Relaxed structures from a DFT study of an adlayer of (CH3)3CN on Mo(111)

They can include metastable forms and reference structures, such as a clean host or a free molecule. Learned potentials proposed many of the starting structures, and made any amorphous part.

A slab (C20H45Mo108N5), relaxed in rev-vdW-DF2 with the first 54 atoms held:
178
Lattice="13.3588 0 0 -6.6794 11.5691 0 0 0 30" pbc="T T F"
Mo 0 2.571 6
Mo 4.453 2.571 6
Mo 8.906 2.571 6
Mo -2.226 6.427 6
Mo 2.227 6.427 6
Mo 6.679 6.427 6
Mo -4.453 10.284 6
Mo 0 10.284 6
Mo 4.453 10.284 6
Mo 2.227 1.286 6.909
Mo 6.679 1.286 6.909
Mo 11.132 1.286 6.909
Mo 0 5.142 6.909
Mo 4.453 5.142 6.909
Mo 8.906 5.142 6.909
Mo -2.226 8.998 6.909
Mo 2.226 8.998 6.909
Mo 6.679 8.998 6.909
Mo 0 0 7.818
Mo 4.453 0 7.818
Mo 8.906 0 7.818
Mo -2.227 3.856 7.818
Mo 2.226 3.856 7.818
Mo 6.679 3.856 7.818
Mo -4.453 7.713 7.818
Mo 0 7.713 7.818
Mo 4.453 7.713 7.818
Mo 0 2.571 8.727
Mo 4.453 2.571 8.727
Mo 8.906 2.571 8.727
Mo -2.226 6.427 8.727
Mo 2.227 6.427 8.727
Mo 6.679 6.427 8.727
Mo -4.453 10.284 8.727
Mo 0 10.284 8.727
Mo 4.453 10.284 8.727
Mo 2.227 1.286 9.636
Mo 6.679 1.286 9.636
Mo 11.132 1.286 9.636
Mo 0 5.142 9.636
Mo 4.453 5.142 9.636
Mo 8.906 5.142 9.636
Mo -2.226 8.998 9.636
Mo 2.226 8.998 9.636
Mo 6.679 8.998 9.636
Mo 0 0 10.545
Mo 4.453 0 10.545
Mo 8.906 0 10.545
Mo -2.227 3.856 10.545
Mo 2.226 3.856 10.545
Mo 6.679 3.856 10.545
Mo -4.453 7.713 10.545
Mo 0 7.713 10.545
Mo 4.453 7.713 10.545
Mo 4.459 10.283 11.448
Mo 0 2.583 11.487
Mo 4.463 2.583 11.471
Mo 8.9 2.576 11.475
Mo -2.236 6.411 11.475
Mo 2.216 6.425 11.462
Mo 6.681 6.426 11.471
Mo -4.452 10.28 11.467
Mo -0.009 10.277 11.453
Mo 2.214 8.983 12.312
Mo 2.231 1.309 12.393
Mo 6.683 1.29 12.393
Mo 11.13 1.305 12.379
Mo -0.008 5.112 12.41
Mo 8.895 5.143 12.381
Mo 4.475 5.166 12.373
Mo -2.232 8.977 12.359
Mo 6.691 8.985 12.37
Mo 0.008 0.02 13.248
Mo 2.259 3.885 13.318
Mo 6.671 3.9 13.33
Mo -4.439 7.692 13.322
Mo -0.048 7.713 13.298
Mo 4.441 7.703 13.319
Mo -2.21 11.542 13.278
Mo 2.204 11.515 13.269
Mo 11.113 3.839 13.36
Mo 4.487 10.272 14.108
Mo 4.475 2.609 14.189
Mo 8.896 2.566 14.218
Mo -2.251 6.434 14.227
Mo 2.253 6.427 14.186
Mo -4.427 10.266 14.182
Mo -0.025 10.295 14.185
Mo 6.682 6.441 14.283
Mo 0.06 2.589 14.41
Mo 10.962 1.161 15.019
Mo 2.326 1.291 15.001
Mo 6.713 1.292 15.014
Mo 0.015 5.191 15.036
Mo 2.137 8.938 14.969
Mo 6.683 9.018 15.014
Mo 8.904 5.113 15.156
Mo 4.455 5.21 15.199
Mo -2.255 9.006 15.184
Mo 0.011 0.052 15.673
Mo 4.483 0.019 15.816
Mo 6.677 3.778 15.783
Mo -0.047 7.648 15.778
Mo 8.814 7.786 15.821
Mo 4.371 8.013 15.834
Mo 2.373 11.327 15.831
Mo -2.167 3.795 15.921
Mo 2.283 3.905 15.851
N -0.971 2.003 16.311
N 3.064 9.498 16.799
N 3.74 4.657 17.012
N 9.779 4.699 16.95
N -2.329 9.992 16.978
H 7.971 6.546 17.613
H 1.119 0.766 17.651
C -0.726 1.947 17.807
H 1.025 3.199 17.796
H -3.677 7.202 17.84
H 5.79 3.113 17.933
H -0.484 4.132 17.916
H 0.999 7.969 17.892
H 0.801 10.468 17.886
H 5.936 5.791 17.975
H 6.312 11.337 18.045
H 2.579 7.181 18.055
H -4.537 9.083 18.143
C 0.144 0.744 18.197
H 10.824 0.837 18.161
H 10.591 2.586 18.237
C 2.648 9.357 18.213
H 4.214 2.412 18.284
C 0.011 3.205 18.251
H 7.523 4.191 18.289
C 9.471 5.132 18.318
C 8.886 6.544 18.25
C 4.191 4.564 18.403
H -1.864 7.825 18.368
C 1.965 8.006 18.443
C -2.504 9.907 18.429
C 11.283 1.777 18.506
H -4.473 10.79 18.536
H 2.167 11.482 18.468
C 4.899 3.216 18.586
C 1.676 10.494 18.563
H 4.085 0.485 18.739
H -1.83 5.725 18.731
C 5.139 5.724 18.732
H 4.589 6.676 18.713
H 4.653 8.722 18.822
C -4.006 9.825 18.76
H -0.939 11.395 18.823
C 8.425 4.186 18.922
H 8.79 3.151 18.971
C -1.718 8.717 18.994
H -0.644 8.947 18.996
H 4.35 10.458 19.006
C 3.893 9.464 19.112
C -1.989 11.203 19.083
C -2.648 5.184 19.229
H 2.299 5.386 19.152
H 8.611 6.952 19.235
H 0.4 0.785 19.269
H 0.131 3.24 19.346
H 2.465 3.624 19.35
C 3.005 4.579 19.388
H -2.293 4.182 19.492
H 1.733 7.825 19.507
H 11.399 1.741 19.602
H 5.228 3.058 19.627
H 1.307 10.425 19.601
H 5.59 5.61 19.732
H -4.172 9.585 19.824
H 8.131 4.51 19.934
H -2.018 8.479 20.028
H -2.89 5.709 20.167
H 3.638 9.308 20.173
H -2.077 11.153 20.182
H 3.367 4.719 20.419

A slab (C20H45Mo108N5), relaxed in rev-vdW-DF2 with the first 54 atoms held:
178
Lattice="13.3588 0 0 -6.6794 11.5691 0 0 0 30" pbc="T T F"
Mo 0 2.571 6
Mo 4.453 2.571 6
Mo 8.906 2.571 6
Mo -2.226 6.427 6
Mo 2.227 6.427 6
Mo 6.679 6.427 6
Mo -4.453 10.284 6
Mo 0 10.284 6
Mo 4.453 10.284 6
Mo 2.227 1.286 6.909
Mo 6.679 1.286 6.909
Mo 11.132 1.286 6.909
Mo 0 5.142 6.909
Mo 4.453 5.142 6.909
Mo 8.906 5.142 6.909
Mo -2.226 8.998 6.909
Mo 2.226 8.998 6.909
Mo 6.679 8.998 6.909
Mo 0 0 7.818
Mo 4.453 0 7.818
Mo 8.906 0 7.818
Mo -2.227 3.856 7.818
Mo 2.226 3.856 7.818
Mo 6.679 3.856 7.818
Mo -4.453 7.713 7.818
Mo 0 7.713 7.818
Mo 4.453 7.713 7.818
Mo 0 2.571 8.727
Mo 4.453 2.571 8.727
Mo 8.906 2.571 8.727
Mo -2.226 6.427 8.727
Mo 2.227 6.427 8.727
Mo 6.679 6.427 8.727
Mo -4.453 10.284 8.727
Mo 0 10.284 8.727
Mo 4.453 10.284 8.727
Mo 2.227 1.286 9.636
Mo 6.679 1.286 9.636
Mo 11.132 1.286 9.636
Mo 0 5.142 9.636
Mo 4.453 5.142 9.636
Mo 8.906 5.142 9.636
Mo -2.226 8.998 9.636
Mo 2.226 8.998 9.636
Mo 6.679 8.998 9.636
Mo 0 0 10.545
Mo 4.453 0 10.545
Mo 8.906 0 10.545
Mo -2.227 3.856 10.545
Mo 2.226 3.856 10.545
Mo 6.679 3.856 10.545
Mo -4.453 7.713 10.545
Mo 0 7.713 10.545
Mo 4.453 7.713 10.545
Mo -0.001 10.277 11.447
Mo -0.004 2.58 11.493
Mo 4.456 2.579 11.458
Mo 8.909 2.577 11.471
Mo -2.226 6.417 11.479
Mo 2.218 6.429 11.464
Mo 6.683 6.434 11.468
Mo -4.459 10.278 11.464
Mo 4.458 10.281 11.469
Mo 2.215 9.001 12.348
Mo 2.217 1.3 12.372
Mo 6.685 1.294 12.36
Mo 11.132 1.301 12.399
Mo -0.011 5.12 12.401
Mo 4.455 5.169 12.359
Mo 8.895 5.153 12.369
Mo -2.218 8.995 12.351
Mo 6.685 8.979 12.398
Mo -2.208 11.537 13.25
Mo 13.354 0.003 13.267
Mo 2.245 3.883 13.284
Mo 6.672 3.896 13.299
Mo -4.431 7.703 13.324
Mo -0.008 7.749 13.32
Mo 4.429 7.697 13.321
Mo 2.199 11.527 13.274
Mo 11.117 3.849 13.353
Mo 4.472 2.592 14.153
Mo 8.905 2.594 14.201
Mo -2.243 6.446 14.189
Mo 6.688 6.415 14.235
Mo 2.25 6.456 14.198
Mo 4.462 10.247 14.189
Mo -4.433 10.273 14.175
Mo -0.016 10.277 14.221
Mo 0.05 2.579 14.442
Mo 10.951 1.173 15.05
Mo 2.336 1.264 14.973
Mo 6.681 1.309 14.987
Mo 0.012 5.218 15.014
Mo 6.709 8.977 15.045
Mo 2.219 8.997 15.135
Mo 4.46 5.135 15.169
Mo 8.911 5.118 15.151
Mo -2.231 9.026 15.162
Mo 0.01 0.083 15.673
Mo 8.822 0.044 15.775
Mo 4.487 0.133 15.762
Mo 2.161 3.854 15.75
Mo -0.009 7.674 15.787
Mo -2.171 3.798 15.918
Mo 6.618 3.815 15.853
Mo -4.44 7.8 15.884
Mo 4.418 7.759 15.862
N -0.976 2.003 16.355
N 9.742 4.693 16.943
N 5.083 4.423 16.979
N 2.993 8.645 16.969
N -3.066 8.83 16.983
H -1.353 10.802 17.635
H 1.263 1.075 17.73
H 2.657 5.12 17.729
H 7.644 6.25 17.662
H 0.697 3.594 17.788
H -3.085 11.511 17.76
C -0.74 1.986 17.857
H 2.721 3.276 17.87
H 0.937 10.124 17.854
H 7.378 3.889 18.042
H -0.947 4.17 18.005
H 9.211 7.063 18.096
H 2.42 11.133 18.078
H 6.617 11.474 18.139
H 11.009 0.601 18.233
H 4.637 2.086 18.223
C -2.314 10.832 18.208
C 0.307 0.943 18.277
H 10.507 2.298 18.256
C -0.251 3.361 18.294
C 4.569 4.243 18.34
C 3.041 4.251 18.309
C 9.259 4.925 18.31
C -2.909 9.421 18.319
H -4.986 10.042 18.335
C 8.502 6.257 18.361
C 2.735 8.993 18.364
C 11.308 1.611 18.549
H 8.71 2.802 18.501
H 1.078 7.58 18.496
C 1.856 10.25 18.454
H 4.621 10.055 18.552
C 8.286 3.799 18.672
H -0.98 8.485 18.651
H 4.819 6.35 18.766
C 4.963 2.87 18.924
H -2.153 5.616 19.009
C -4.269 9.581 19.031
H 6.042 2.761 19.07
H 2.632 6.931 19.061
C 2.001 7.828 19.052
H 4.704 8.366 19.084
C 4.071 9.264 19.082
C 5.066 5.386 19.237
C -1.948 8.577 19.17
H -2.073 11.27 19.19
H 2.582 4.291 19.311
H -2.347 7.571 19.331
H 0.528 1.038 19.354
H -0.099 3.416 19.385
C 10.387 4.972 19.356
H 6.152 5.344 19.363
H 8.123 6.481 19.372
H -4.683 8.622 19.36
H 1.572 10.493 19.492
H 11.42 1.621 19.646
H 10.792 3.976 19.563
H 7.957 3.877 19.722
H 4.466 2.711 19.896
H -4.165 10.225 19.921
H 1.728 8.08 20.09
H 3.908 9.577 20.127
H 4.596 5.346 20.233
H -1.776 9.044 20.154
H 10.002 5.377 20.305

A slab (C20H45Mo108N5), relaxed in rev-vdW-DF2 with the first 54 atoms held:
178
Lattice="13.3588 0 0 -6.6794 11.5691 0 0 0 30" pbc="T T F"
Mo 0 2.571 6
Mo 4.453 2.571 6
Mo 8.906 2.571 6
Mo -2.226 6.427 6
Mo 2.227 6.427 6
Mo 6.679 6.427 6
Mo -4.453 10.284 6
Mo 0 10.284 6
Mo 4.453 10.284 6
Mo 2.227 1.286 6.909
Mo 6.679 1.286 6.909
Mo 11.132 1.286 6.909
Mo 0 5.142 6.909
Mo 4.453 5.142 6.909
Mo 8.906 5.142 6.909
Mo -2.226 8.998 6.909
Mo 2.226 8.998 6.909
Mo 6.679 8.998 6.909
Mo 0 0 7.818
Mo 4.453 0 7.818
Mo 8.906 0 7.818
Mo -2.227 3.856 7.818
Mo 2.226 3.856 7.818
Mo 6.679 3.856 7.818
Mo -4.453 7.713 7.818
Mo 0 7.713 7.818
Mo 4.453 7.713 7.818
Mo 0 2.571 8.727
Mo 4.453 2.571 8.727
Mo 8.906 2.571 8.727
Mo -2.226 6.427 8.727
Mo 2.227 6.427 8.727
Mo 6.679 6.427 8.727
Mo -4.453 10.284 8.727
Mo 0 10.284 8.727
Mo 4.453 10.284 8.727
Mo 2.227 1.286 9.636
Mo 6.679 1.286 9.636
Mo 11.132 1.286 9.636
Mo 0 5.142 9.636
Mo 4.453 5.142 9.636
Mo 8.906 5.142 9.636
Mo -2.226 8.998 9.636
Mo 2.226 8.998 9.636
Mo 6.679 8.998 9.636
Mo 0 0 10.545
Mo 4.453 0 10.545
Mo 8.906 0 10.545
Mo -2.227 3.856 10.545
Mo 2.226 3.856 10.545
Mo 6.679 3.856 10.545
Mo -4.453 7.713 10.545
Mo 0 7.713 10.545
Mo 4.453 7.713 10.545
Mo -0.003 10.278 11.448
Mo -0.004 2.581 11.491
Mo 4.46 2.575 11.467
Mo 8.903 2.581 11.475
Mo -2.227 6.414 11.479
Mo 2.227 6.422 11.458
Mo 6.688 6.431 11.472
Mo -4.464 10.28 11.452
Mo 4.453 10.281 11.466
Mo -2.225 8.98 12.334
Mo 2.214 9 12.342
Mo 2.218 1.308 12.368
Mo 6.678 1.294 12.388
Mo 11.121 1.304 12.4
Mo -0.007 5.117 12.399
Mo 4.464 5.161 12.365
Mo 8.894 5.151 12.379
Mo 6.676 8.977 12.384
Mo 13.338 0.011 13.248
Mo 2.252 3.877 13.294
Mo 6.67 3.895 13.318
Mo -4.433 7.703 13.338
Mo 0.023 7.726 13.301
Mo 4.434 7.694 13.316
Mo -2.221 11.534 13.261
Mo 2.188 11.531 13.272
Mo 11.114 3.846 13.36
Mo -4.466 10.29 14.115
Mo 4.479 2.567 14.188
Mo 8.895 2.605 14.211
Mo -2.236 6.426 14.205
Mo 2.273 6.445 14.192
Mo 6.713 6.43 14.246
Mo 4.448 10.248 14.186
Mo -0.015 10.29 14.206
Mo 0.048 2.58 14.434
Mo 10.936 1.178 15.048
Mo 2.322 1.255 14.973
Mo 6.663 1.29 15.022
Mo 0.026 5.21 15.015
Mo -2.148 8.957 15.021
Mo 6.704 8.993 15.027
Mo 2.23 8.998 15.128
Mo 4.473 5.141 15.164
Mo 8.93 5.147 15.171
Mo -0.007 0.076 15.665
Mo 8.803 0.06 15.784
Mo 2.175 3.853 15.76
Mo 0.052 7.648 15.784
Mo -2.432 11.388 15.814
Mo -2.151 3.803 15.925
Mo 6.645 3.826 15.858
Mo 4.419 7.755 15.867
Mo -4.387 8.068 15.885
N -0.989 1.995 16.353
N -3.073 9.611 16.843
N 9.822 4.782 16.942
N 5.149 4.502 16.981
N 2.997 8.645 16.974
H 7.905 6.548 17.625
H 1.145 0.821 17.714
H 2.698 5.187 17.714
H 0.986 10.205 17.702
H -1.077 11.294 17.677
H 0.901 3.295 17.8
C -0.751 1.934 17.853
H 2.881 3.362 17.924
H -3.814 7.292 17.941
H -0.645 4.123 18
H -0.732 8.818 17.995
H 2.472 11.196 18.026
H 3.971 0.424 18.109
H 6.378 11.342 18.074
C 0.167 0.766 18.245
H 10.843 0.758 18.249
H 7.538 4.205 18.162
H 10.551 2.503 18.268
C -0.079 3.225 18.299
C 3.133 4.368 18.331
C 9.457 5.168 18.306
C 8.794 6.551 18.286
C -2.628 9.805 18.251
C -1.969 11.194 18.346
C 4.659 4.455 18.357
C 2.733 9.059 18.351
C 1.863 10.327 18.364
H 4.916 2.314 18.472
H 4.752 6.603 18.511
H 4.609 10.134 18.486
C 11.268 1.724 18.557
H 1.082 7.643 18.552
H -2.005 7.742 18.618
C -1.601 8.758 18.68
H 8.802 3.132 18.813
C 8.424 4.163 18.823
H -1.859 5.752 18.807
H -4.532 10.622 18.878
C 5.143 3.19 19.094
C 5.099 5.73 19.087
C 1.998 7.93 19.096
C 4.055 9.386 19.071
H 6.192 5.787 19.153
H 2.635 7.04 19.164
H 4.692 8.497 19.165
H -4.388 8.889 19.203
C -3.837 9.834 19.201
H 0.393 0.807 19.324
H 6.219 3.198 19.289
H 2.672 4.421 19.332
C -2.699 5.21 19.264
H 8.481 6.869 19.294
H 0.081 3.249 19.39
H 1.506 10.593 19.374
H -1.597 11.419 19.359
H -2.357 4.202 19.524
H 11.391 1.727 19.653
H -1.236 8.929 19.707
H 8.1 4.415 19.847
H 4.623 3.087 20.061
H 4.678 5.784 20.105
H 1.717 8.24 20.117
H 3.868 9.785 20.081
H -2.975 5.72 20.201
H -3.515 10.05 20.233

A slab (C24H54Mo108N6), relaxed in rev-vdW-DF2 with the first 54 atoms held:
192
Lattice="13.3588 0 0 -6.6794 11.5691 0 0 0 30" pbc="T T F"
Mo 0 2.571 6
Mo 4.453 2.571 6
Mo 8.906 2.571 6
Mo -2.226 6.427 6
Mo 2.227 6.427 6
Mo 6.679 6.427 6
Mo -4.453 10.284 6
Mo 0 10.284 6
Mo 4.453 10.284 6
Mo 2.227 1.286 6.909
Mo 6.679 1.286 6.909
Mo 11.132 1.286 6.909
Mo 0 5.142 6.909
Mo 4.453 5.142 6.909
Mo 8.906 5.142 6.909
Mo -2.226 8.998 6.909
Mo 2.226 8.998 6.909
Mo 6.679 8.998 6.909
Mo 0 0 7.818
Mo 4.453 0 7.818
Mo 8.906 0 7.818
Mo -2.227 3.856 7.818
Mo 2.226 3.856 7.818
Mo 6.679 3.856 7.818
Mo -4.453 7.713 7.818
Mo 0 7.713 7.818
Mo 4.453 7.713 7.818
Mo 0 2.571 8.727
Mo 4.453 2.571 8.727
Mo 8.906 2.571 8.727
Mo -2.226 6.427 8.727
Mo 2.227 6.427 8.727
Mo 6.679 6.427 8.727
Mo -4.453 10.284 8.727
Mo 0 10.284 8.727
Mo 4.453 10.284 8.727
Mo 2.227 1.286 9.636
Mo 6.679 1.286 9.636
Mo 11.132 1.286 9.636
Mo 0 5.142 9.636
Mo 4.453 5.142 9.636
Mo 8.906 5.142 9.636
Mo -2.226 8.998 9.636
Mo 2.226 8.998 9.636
Mo 6.679 8.998 9.636
Mo 0 0 10.545
Mo 4.453 0 10.545
Mo 8.906 0 10.545
Mo -2.227 3.856 10.545
Mo 2.226 3.856 10.545
Mo 6.679 3.856 10.545
Mo -4.453 7.713 10.545
Mo 0 7.713 10.545
Mo 4.453 7.713 10.545
Mo 4.464 10.283 11.44
Mo 0.001 2.586 11.478
Mo 4.462 2.58 11.466
Mo 8.898 2.58 11.474
Mo -2.243 6.416 11.483
Mo 2.217 6.425 11.461
Mo 6.688 6.415 11.479
Mo -4.439 10.286 11.478
Mo -0.014 10.277 11.458
Mo 6.688 1.284 12.329
Mo 2.21 8.983 12.315
Mo 2.235 1.302 12.391
Mo 11.129 1.315 12.366
Mo -0.018 5.124 12.409
Mo 8.885 5.138 12.402
Mo 4.486 5.155 12.375
Mo -2.229 8.994 12.374
Mo 6.702 8.98 12.369
Mo 0.016 0.031 13.229
Mo 2.21 11.511 13.246
Mo 2.249 3.888 13.301
Mo -4.432 7.688 13.32
Mo -0.05 7.719 13.308
Mo 4.45 7.689 13.291
Mo -2.179 11.562 13.331
Mo 6.667 3.869 13.362
Mo 11.097 3.857 13.36
Mo 4.449 2.612 14.132
Mo 4.486 10.28 14.074
Mo 8.899 2.576 14.216
Mo -2.273 6.449 14.24
Mo 2.268 6.429 14.173
Mo -4.431 10.275 14.19
Mo -0.035 10.288 14.213
Mo 6.69 6.396 14.299
Mo 0.045 2.605 14.368
Mo 6.793 1.226 14.993
Mo 10.982 1.182 15.003
Mo 2.354 1.288 15.009
Mo 0.001 5.21 15.02
Mo 2.154 8.928 14.971
Mo 6.669 9.027 14.97
Mo 8.858 5.051 15.244
Mo 4.456 5.199 15.232
Mo -2.247 9.066 15.233
Mo -0.002 0.091 15.639
Mo 2.251 3.913 15.817
Mo -0.055 7.66 15.782
Mo 8.781 7.733 15.798
Mo 4.406 8.048 15.817
Mo 2.415 11.312 15.811
Mo 6.508 3.592 15.904
Mo -2.16 3.801 15.924
Mo 4.594 0.233 16.049
N -0.951 2.052 16.307
N 3.14 9.5 16.79
N 6.107 1.643 16.938
N -2.584 10.101 16.942
N 3.657 4.702 17.026
N 9.825 4.7 17.028
H 8.938 1.314 17.217
H -5.184 10.401 17.426
H 0.875 10.828 17.448
H 1.091 0.763 17.625
H 1.221 3.115 17.606
H -3.501 7.289 17.584
H -0.179 4.225 17.739
H 8.149 6.534 17.715
C -0.632 2.072 17.787
H 8.337 2.833 17.76
H -4.943 8.713 17.776
H 4.13 7.173 17.864
H 1.718 7.42 17.898
C 8.326 1.767 18.032
H 3.003 0.635 18.137
C 6.91 1.226 18.148
C 0.24 3.277 18.107
H 5.206 8.634 18.07
H -0.723 10.834 18.126
H 6.217 11.473 18.07
C 0.141 0.826 18.201
H 4.369 2.453 18.175
H 6.045 4.311 18.235
H -1.489 6.045 18.166
C 9.145 6.679 18.197
H 0.897 8.972 18.234
C 3.079 9.079 18.214
C -4.722 9.723 18.151
H 10.772 2.888 18.305
C -3.241 10.079 18.271
C 0.269 11.279 18.26
H 10.903 1.126 18.381
C 9.813 5.332 18.365
C 4.272 8.134 18.412
C 3.911 4.547 18.466
H 5.572 5.997 18.453
C 1.756 8.345 18.504
C 11.433 2.061 18.591
H 2.699 2.768 18.709
H -2.128 8.247 18.724
C 3.744 3.07 18.83
C 5.348 4.977 18.785
H 1.879 5.189 18.924
C -2.132 5.566 18.926
C -3.234 11.494 18.856
H 8.874 1.635 18.975
H 2.656 11.095 18.979
H 4.464 0.245 19.076
H 7.966 4.433 19.114
H 8.998 7.212 19.146
H -5.239 9.799 19.124
H 4.359 10.607 19.053
H 0.439 3.358 19.189
H -1.667 4.627 19.242
C -2.456 9.161 19.228
C 3.324 10.253 19.172
H 0.674 10.953 19.228
H 0.431 0.869 19.264
C 2.888 5.302 19.345
C 9.002 4.58 19.438
H 3.092 6.365 19.444
C 6.444 1.762 19.53
H 4.437 7.849 19.463
H 6.428 2.853 19.566
H 1.647 8.063 19.566
H -1.556 9.67 19.598
H 11.64 2.121 19.673
H 9.435 3.609 19.699
H 5.466 1.397 19.848
H -2.18 6.22 19.811
H -3.817 11.548 19.791
H 4.014 2.901 19.883
H 5.576 4.886 19.861
H -3.069 8.892 20.105
H 3.192 9.934 20.22
H 7.172 1.417 20.281
H 2.89 4.87 20.359
H 8.986 5.194 20.354

A slab (C24H54Mo108N6), relaxed in rev-vdW-DF2 with the first 54 atoms held:
192
Lattice="13.3588 0 0 -6.6794 11.5691 0 0 0 30" pbc="T T F"
Mo 0 2.571 6
Mo 4.453 2.571 6
Mo 8.906 2.571 6
Mo -2.226 6.427 6
Mo 2.227 6.427 6
Mo 6.679 6.427 6
Mo -4.453 10.284 6
Mo 0 10.284 6
Mo 4.453 10.284 6
Mo 2.227 1.286 6.909
Mo 6.679 1.286 6.909
Mo 11.132 1.286 6.909
Mo 0 5.142 6.909
Mo 4.453 5.142 6.909
Mo 8.906 5.142 6.909
Mo -2.226 8.998 6.909
Mo 2.226 8.998 6.909
Mo 6.679 8.998 6.909
Mo 0 0 7.818
Mo 4.453 0 7.818
Mo 8.906 0 7.818
Mo -2.227 3.856 7.818
Mo 2.226 3.856 7.818
Mo 6.679 3.856 7.818
Mo -4.453 7.713 7.818
Mo 0 7.713 7.818
Mo 4.453 7.713 7.818
Mo 0 2.571 8.727
Mo 4.453 2.571 8.727
Mo 8.906 2.571 8.727
Mo -2.226 6.427 8.727
Mo 2.227 6.427 8.727
Mo 6.679 6.427 8.727
Mo -4.453 10.284 8.727
Mo 0 10.284 8.727
Mo 4.453 10.284 8.727
Mo 2.227 1.286 9.636
Mo 6.679 1.286 9.636
Mo 11.132 1.286 9.636
Mo 0 5.142 9.636
Mo 4.453 5.142 9.636
Mo 8.906 5.142 9.636
Mo -2.226 8.998 9.636
Mo 2.226 8.998 9.636
Mo 6.679 8.998 9.636
Mo 0 0 10.545
Mo 4.453 0 10.545
Mo 8.906 0 10.545
Mo -2.227 3.856 10.545
Mo 2.226 3.856 10.545
Mo 6.679 3.856 10.545
Mo -4.453 7.713 10.545
Mo 0 7.713 10.545
Mo 4.453 7.713 10.545
Mo -4.456 10.294 11.425
Mo -0.015 2.578 11.476
Mo 4.469 2.575 11.478
Mo 8.903 2.591 11.501
Mo -2.24 6.419 11.472
Mo 2.227 6.411 11.453
Mo 6.692 6.416 11.476
Mo -0.002 10.286 11.453
Mo 4.451 10.284 11.454
Mo -2.214 8.986 12.306
Mo 6.663 8.982 12.315
Mo 2.231 1.304 12.354
Mo 6.702 1.301 12.431
Mo 11.109 1.301 12.43
Mo -0.001 5.142 12.364
Mo 4.458 5.137 12.368
Mo 8.906 5.13 12.449
Mo 2.228 8.984 12.371
Mo 2.231 3.87 13.312
Mo 0.015 7.686 13.273
Mo 4.433 7.675 13.281
Mo -4.45 7.788 13.307
Mo -2.214 11.555 13.269
Mo 2.225 11.568 13.262
Mo 6.665 11.561 13.269
Mo -2.231 3.874 13.362
Mo 6.684 3.869 13.37
Mo -4.449 10.313 14.045
Mo -0.02 2.566 14.198
Mo 4.476 2.564 14.211
Mo -2.218 6.434 14.213
Mo 2.227 6.376 14.229
Mo 6.689 6.433 14.222
Mo 0.029 10.292 14.184
Mo 4.42 10.299 14.195
Mo 8.908 2.491 14.408
Mo 2.235 1.264 14.97
Mo -2.142 8.967 14.962
Mo 2.227 8.966 15.002
Mo 6.574 8.958 14.955
Mo 6.637 1.196 15.076
Mo 11.174 1.208 15.076
Mo 0 5.145 15.133
Mo 4.469 5.132 15.149
Mo 8.915 5.42 15.078
Mo 2.215 3.757 15.762
Mo 0.099 7.707 15.78
Mo 4.381 7.71 15.77
Mo -6.522 11.434 15.761
Mo -2.405 11.389 15.811
Mo 6.731 3.887 15.941
Mo 11.085 3.886 15.925
Mo -4.435 8.275 15.925
Mo 2.214 11.366 16.035
N 8.905 3.664 16.258
N 7.417 9.653 16.739
N -2.87 9.562 16.851
N -0.726 4.563 16.956
N 5.269 4.67 17.002
H -0.11 9.309 17.318
H 3.327 6.315 17.622
H -1.163 7.773 17.584
H 1.778 5.117 17.687
H 5.092 8.637 17.674
H 7.767 1.568 17.804
H 10.101 1.618 17.825
C 8.895 3.431 17.764
N 2.209 11.102 17.824
H -1.094 11.49 17.776
H 6.698 3.01 17.948
H 11.088 3.121 17.918
H 3.053 3.395 17.858
H 5.06 10.393 17.856
H 0.902 2.662 17.953
C -0.832 8.765 17.982
H 7.997 5.377 18.085
H 9.762 5.392 18.127
H 6.912 7.308 18.064
C 7.016 9.456 18.141
C -2.131 9.569 18.147
C 7.694 2.588 18.203
C 10.127 2.648 18.203
H 0.77 6.463 18.196
H 3.853 0.055 18.328
C -0.204 4.516 18.338
C 5.509 9.478 18.27
C 4.714 4.771 18.37
C 8.875 4.814 18.427
C 1.019 5.413 18.43
H 8.557 7.908 18.359
H 3.204 8.822 18.448
C 4.004 6.128 18.477
H 4.785 6.9 18.496
C -1.879 11.062 18.451
H 4.445 2.634 18.613
C 3.829 3.546 18.634
C 7.494 8.073 18.601
C 0.212 3.078 18.711
H -4.748 10.835 18.72
H -6.364 11.551 18.716
H -0.649 2.397 18.751
H -0.329 8.566 18.938
C -5.796 10.637 18.968
H -1.572 6.051 19.062
H 1.582 8.634 19.082
H -2.998 7.848 19.18
C 2.339 10.676 19.211
H 11.04 0.024 19.279
H 7.7 2.526 19.305
H 10.163 2.618 19.303
C 2.536 9.145 19.25
H 5.185 9.325 19.31
C -1.199 5.067 19.38
H 1.469 5.372 19.433
H 6.481 5.588 19.398
H 3.428 6.236 19.408
C -2.827 8.921 19.356
H 8.848 4.732 19.526
C 5.724 4.812 19.545
H -1.526 11.26 19.472
H 3.314 3.612 19.606
H -2.055 4.412 19.552
H -3.777 9.394 19.611
H 0.711 3.06 19.693
H 6.218 3.855 19.729
H 7.382 7.915 19.688
H 0.234 10.39 19.708
C 3.498 11.42 19.93
H 7.495 0.478 19.998
C 1.083 10.984 20.049
H -5.9 10.469 20.053
H 2.934 8.814 20.224
H -2.164 9.008 20.233
H 9.826 0.827 20.29
H -0.682 5.194 20.345
H 5.164 5.066 20.459
H 3.828 10.846 20.81
H 1.276 10.727 21.103
